Relaxed crystal structures

TiV2O4 (C2/m), relaxed in r2SCAN+U:
{"group": "C2/m", "cell": {"a": 9.946, "b": 2.969, "c": 5.174, "beta": 103.76}, "sites": [["Ti", "2a", 0, 0, 0], ["V", "4i", 0.2354, 0, 0.7392], ["O", "4i", 0.1378, 0, 0.3398], ["O", "4i", 0.3801, 0, 0.1183]]}

NaV4O8 (Cm), relaxed in r2SCAN+U:
{"group": "Cm", "cell": {"a": 13.757, "b": 3.017, "c": 9.592, "beta": 133.4}, "sites": [["Na", "2a", 0, 0, 0], ["V", "2a", 0.0811, 0, 0.7455], ["V", "2a", 0.2693, 0, 0.4279], ["V", "2a", 0.5841, 0, 0.4281], ["V", "2a", 0.773, 0, 0.1032], ["O", "2a", 0.2161, 0, 0.5591], ["O", "2a", 0.2645, 0, 0.2294], ["O", "2a", 0.2709, 0, 0.9701], ["O", "2a", 0.58, 0, 0.6135], ["O", "2a", 0.5864, 0, 0.8984], ["O", "2a", 0.6276, 0, 0.278], ["O", "2a", 0.8863, 0, 0.5631], ["O", "2a", 0.9597, 0, 0.2854]]}

V2SiO4 (Fd-3m), relaxed in HSE06:
{"group": "Fd-3m", "origin": 2, "cell": {"a": 8.216}, "sites": [["Si", "8a", 0.125, 0.125, 0.125], ["V", "16d", 0.5, 0.5, 0.5], ["O", "32e", 0.2406, 0.2406, 0.2406]]}
